Relaxed structures from a DFT study of the reaction F* + H* → HF (ligand's removal by adsorbed hydrogen; following HF → F* + H*) on bare Cu(111)

They can include metastable forms and reference structures, such as a clean host or a free molecule. Learned potentials proposed many of the starting structures, and made any amorphous part.

A slab (Cu64FH), relaxed in r2SCAN+rVV10 with the first 32 atoms held:
66
Lattice="10.07 0 0 -5.035 8.7209 0 0 0 20" pbc="T T F"
Cu 0 1.454 6
Cu 2.518 1.454 6
Cu 5.035 1.454 6
Cu 7.553 1.454 6
Cu -1.259 3.634 6
Cu 1.259 3.634 6
Cu 3.776 3.634 6
Cu 6.294 3.634 6
Cu -2.517 5.814 6
Cu 0 5.814 6
Cu 2.517 5.814 6
Cu 5.035 5.814 6
Cu -3.776 7.994 6
Cu -1.259 7.994 6
Cu 1.259 7.994 6
Cu 3.776 7.994 6
Cu 1.259 0.727 8.056
Cu 3.776 0.727 8.056
Cu 6.294 0.727 8.056
Cu 8.811 0.727 8.056
Cu 0 2.907 8.056
Cu 2.517 2.907 8.056
Cu 5.035 2.907 8.056
Cu 7.552 2.907 8.056
Cu -1.259 5.087 8.056
Cu 1.259 5.087 8.056
Cu 3.776 5.087 8.056
Cu 6.294 5.087 8.056
Cu -2.518 7.267 8.056
Cu 0 7.267 8.056
Cu 2.518 7.267 8.056
Cu 5.035 7.267 8.056
Cu 2.518 0.003 10.092
Cu 5.033 0.022 10.107
Cu 7.541 0.002 10.087
Cu 10.06 0.004 10.095
Cu 1.252 2.187 10.098
Cu 3.767 2.182 10.079
Cu 6.29 2.199 10.108
Cu 8.805 2.184 10.092
Cu -0.005 4.369 10.089
Cu 2.524 4.355 10.114
Cu 5.035 4.37 10.117
Cu 7.524 4.359 10.138
Cu -1.278 6.532 10.113
Cu 1.253 6.545 10.081
Cu 3.782 6.537 10.12
Cu 6.289 6.538 10.115
Cu 2.493 1.449 12.123
Cu 7.567 1.438 12.119
Cu -0.007 1.459 12.139
Cu -1.238 3.621 12.111
Cu 1.249 3.638 12.132
Cu 0.015 5.819 12.128
Cu 2.495 5.818 12.128
Cu -3.784 8.038 12.109
Cu -1.253 8.013 12.119
Cu 1.256 7.996 12.122
Cu 3.757 8.014 12.131
Cu 5.022 1.44 12.175
Cu 3.741 3.614 12.16
Cu 6.287 3.567 12.24
Cu -2.453 5.857 12.175
Cu 4.969 5.867 12.174
H 4.943 2.828 13.118
F 6.302 5.229 13.566

A slab (Cu64FH), relaxed in r2SCAN+rVV10 with the first 32 atoms held:
66
Lattice="10.07 0 0 -5.035 8.7209 0 0 0 20" pbc="T T F"
Cu 0 1.454 6
Cu 2.518 1.454 6
Cu 5.035 1.454 6
Cu 7.553 1.454 6
Cu -1.259 3.634 6
Cu 1.259 3.634 6
Cu 3.776 3.634 6
Cu 6.294 3.634 6
Cu -2.517 5.814 6
Cu 0 5.814 6
Cu 2.517 5.814 6
Cu 5.035 5.814 6
Cu -3.776 7.994 6
Cu -1.259 7.994 6
Cu 1.259 7.994 6
Cu 3.776 7.994 6
Cu 1.259 0.727 8.056
Cu 3.776 0.727 8.056
Cu 6.294 0.727 8.056
Cu 8.811 0.727 8.056
Cu 0 2.907 8.056
Cu 2.517 2.907 8.056
Cu 5.035 2.907 8.056
Cu 7.552 2.907 8.056
Cu -1.259 5.087 8.056
Cu 1.259 5.087 8.056
Cu 3.776 5.087 8.056
Cu 6.294 5.087 8.056
Cu -2.518 7.267 8.056
Cu 0 7.267 8.056
Cu 2.518 7.267 8.056
Cu 5.035 7.267 8.056
Cu 2.511 0.001 10.095
Cu 5.032 0.016 10.109
Cu 7.543 0.014 10.108
Cu 10.064 0.001 10.095
Cu 1.253 2.186 10.092
Cu 3.782 2.176 10.114
Cu 6.288 2.199 10.142
Cu 8.794 2.175 10.113
Cu -0.004 4.367 10.087
Cu 2.51 4.366 10.088
Cu 5.037 4.358 10.106
Cu 7.539 4.357 10.105
Cu -1.281 6.535 10.112
Cu 1.254 6.546 10.083
Cu 3.787 6.534 10.111
Cu 6.288 6.549 10.086
Cu 0.008 1.457 12.132
Cu 2.496 1.458 12.132
Cu -1.224 3.648 12.106
Cu 1.252 3.642 12.132
Cu 3.728 3.649 12.109
Cu -0.007 5.819 12.126
Cu 2.509 5.82 12.127
Cu -3.784 8.018 12.124
Cu -1.275 7.99 12.124
Cu 1.253 7.963 12.112
Cu 3.778 7.989 12.125
Cu 4.977 1.435 12.182
Cu 7.596 1.435 12.18
Cu 6.288 3.691 12.225
Cu -2.522 5.831 12.181
Cu 5.024 5.833 12.179
H 6.286 5.173 13.14
F 6.288 2.097 13.604

A slab (Cu64FH), relaxed in r2SCAN+rVV10 with the first 32 atoms held:
66
Lattice="10.07 0 0 -5.035 8.7209 0 0 0 20" pbc="T T F"
Cu 0 1.454 6
Cu 2.518 1.454 6
Cu 5.035 1.454 6
Cu 7.553 1.454 6
Cu -1.259 3.634 6
Cu 1.259 3.634 6
Cu 3.776 3.634 6
Cu 6.294 3.634 6
Cu -2.517 5.814 6
Cu 0 5.814 6
Cu 2.517 5.814 6
Cu 5.035 5.814 6
Cu -3.776 7.994 6
Cu -1.259 7.994 6
Cu 1.259 7.994 6
Cu 3.776 7.994 6
Cu 1.259 0.727 8.056
Cu 3.776 0.727 8.056
Cu 6.294 0.727 8.056
Cu 8.811 0.727 8.056
Cu 0 2.907 8.056
Cu 2.517 2.907 8.056
Cu 5.035 2.907 8.056
Cu 7.552 2.907 8.056
Cu -1.259 5.087 8.056
Cu 1.259 5.087 8.056
Cu 3.776 5.087 8.056
Cu 6.294 5.087 8.056
Cu -2.518 7.267 8.056
Cu 0 7.267 8.056
Cu 2.518 7.267 8.056
Cu 5.035 7.267 8.056
Cu 2.51 0.003 10.091
Cu 5.03 0.004 10.089
Cu 7.547 0.001 10.084
Cu 10.064 0.002 10.09
Cu -1.264 2.194 10.115
Cu 1.256 2.18 10.095
Cu 3.768 2.19 10.107
Cu 6.287 2.202 10.125
Cu -0.017 4.358 10.106
Cu 2.521 4.361 10.1
Cu 5.041 4.36 10.088
Cu 7.536 4.361 10.136
Cu -1.277 6.537 10.11
Cu 1.254 6.542 10.086
Cu 3.777 6.538 10.099
Cu 6.29 6.529 10.13
Cu 0.003 1.441 12.13
Cu 5.022 1.428 12.13
Cu 7.542 1.427 12.115
Cu 2.509 1.457 12.13
Cu 1.267 3.631 12.12
Cu 0.025 5.834 12.109
Cu 2.492 5.831 12.125
Cu -3.792 8.007 12.129
Cu -1.263 8.014 12.125
Cu 1.253 7.998 12.129
Cu 3.768 7.998 12.123
Cu -1.222 3.595 12.175
Cu 3.759 3.638 12.175
Cu 6.236 3.615 12.236
Cu 4.994 5.824 12.167
Cu -2.514 5.879 12.187
H 4.931 4.392 13.13
F -2.366 4.431 13.605

A slab (Cu64FH), relaxed in r2SCAN+rVV10 with the first 32 atoms held:
66
Lattice="10.07 0 0 -5.035 8.7209 0 0 0 20" pbc="T T F"
Cu 0 1.454 6
Cu 2.518 1.454 6
Cu 5.035 1.454 6
Cu 7.552 1.454 6
Cu -1.259 3.634 6
Cu 1.259 3.634 6
Cu 3.776 3.634 6
Cu 6.294 3.634 6
Cu -2.518 5.814 6
Cu 0 5.814 6
Cu 2.518 5.814 6
Cu 5.035 5.814 6
Cu -3.776 7.994 6
Cu -1.259 7.994 6
Cu 1.259 7.994 6
Cu 3.776 7.994 6
Cu 1.259 0.727 8.056
Cu 3.776 0.727 8.056
Cu 6.294 0.727 8.056
Cu 8.811 0.727 8.056
Cu 0 2.907 8.056
Cu 2.518 2.907 8.056
Cu 5.035 2.907 8.056
Cu 7.552 2.907 8.056
Cu -1.259 5.087 8.056
Cu 1.259 5.087 8.056
Cu 3.776 5.087 8.056
Cu 6.294 5.087 8.056
Cu -2.518 7.267 8.056
Cu 0 7.267 8.056
Cu 2.518 7.267 8.056
Cu 5.035 7.267 8.056
Cu -0.004 0.018 10.118
Cu 2.51 0 10.092
Cu 5.032 0.014 10.111
Cu 7.546 0.011 10.105
Cu 1.247 2.187 10.112
Cu 3.784 2.183 10.106
Cu 6.289 2.185 10.066
Cu 8.802 2.184 10.129
Cu 7.553 4.349 10.131
Cu -0.008 4.356 10.113
Cu 2.497 4.355 10.114
Cu 5.04 4.359 10.1
Cu -1.267 6.544 10.089
Cu 1.255 6.544 10.09
Cu 3.773 6.54 10.083
Cu 6.285 6.542 10.087
Cu 2.542 1.437 12.105
Cu 3.768 3.65 12.123
Cu -2.538 5.834 12.127
Cu 2.52 5.831 12.125
Cu 5.03 5.817 12.123
Cu -0.012 5.855 12.108
Cu -3.776 7.981 12.128
Cu -1.267 8 12.134
Cu 1.25 7.976 12.132
Cu 3.761 7.981 12.122
Cu -0.009 1.384 12.172
Cu 7.505 1.439 12.152
Cu 5.032 1.46 12.188
Cu 6.267 3.631 12.179
Cu -1.31 3.688 12.176
Cu 1.308 3.671 12.174
H 6.298 2.185 13.13
F -0.015 2.902 13.55

A slab (Cu64FH), relaxed in r2SCAN+rVV10 with the first 32 atoms held:
66
Lattice="10.07 0 0 -5.035 8.7209 0 0 0 22.5" pbc="T T F"
Cu 0 1.454 6
Cu 2.518 1.454 6
Cu 5.035 1.454 6
Cu 7.552 1.454 6
Cu -1.259 3.634 6
Cu 1.259 3.634 6
Cu 3.776 3.634 6
Cu 6.294 3.634 6
Cu -2.518 5.814 6
Cu 0 5.814 6
Cu 2.518 5.814 6
Cu 5.035 5.814 6
Cu -3.776 7.994 6
Cu -1.259 7.994 6
Cu 1.259 7.994 6
Cu 3.776 7.994 6
Cu 1.259 0.727 8.056
Cu 3.776 0.727 8.056
Cu 6.294 0.727 8.056
Cu 8.811 0.727 8.056
Cu 0 2.907 8.056
Cu 2.518 2.907 8.056
Cu 5.035 2.907 8.056
Cu 7.552 2.907 8.056
Cu -1.259 5.087 8.056
Cu 1.259 5.087 8.056
Cu 3.776 5.087 8.056
Cu 6.294 5.087 8.056
Cu -2.518 7.267 8.056
Cu 0 7.267 8.056
Cu 2.518 7.267 8.056
Cu 5.035 7.267 8.056
Cu -0.006 0.019 10.119
Cu 2.51 0 10.091
Cu 5.031 0.014 10.111
Cu 7.546 0.01 10.105
Cu 1.247 2.188 10.111
Cu 3.784 2.183 10.105
Cu 6.288 2.185 10.066
Cu 8.801 2.184 10.129
Cu -0.007 4.356 10.113
Cu 2.497 4.355 10.114
Cu 5.039 4.36 10.099
Cu 7.552 4.35 10.13
Cu -1.268 6.545 10.089
Cu 1.256 6.544 10.09
Cu 3.773 6.541 10.083
Cu 6.285 6.542 10.086
Cu 2.543 1.437 12.105
Cu 3.769 3.65 12.123
Cu -2.538 5.834 12.126
Cu 2.521 5.832 12.125
Cu 5.03 5.816 12.12
Cu -0.012 5.854 12.109
Cu -3.777 7.981 12.128
Cu -1.268 8 12.132
Cu 1.25 7.976 12.132
Cu 3.761 7.981 12.121
Cu -0.01 1.385 12.172
Cu 7.504 1.439 12.154
Cu 5.031 1.459 12.187
Cu 6.267 3.63 12.179
Cu -1.31 3.686 12.176
Cu 1.308 3.671 12.174
H 6.296 2.186 13.132
F -0.011 2.9 13.551
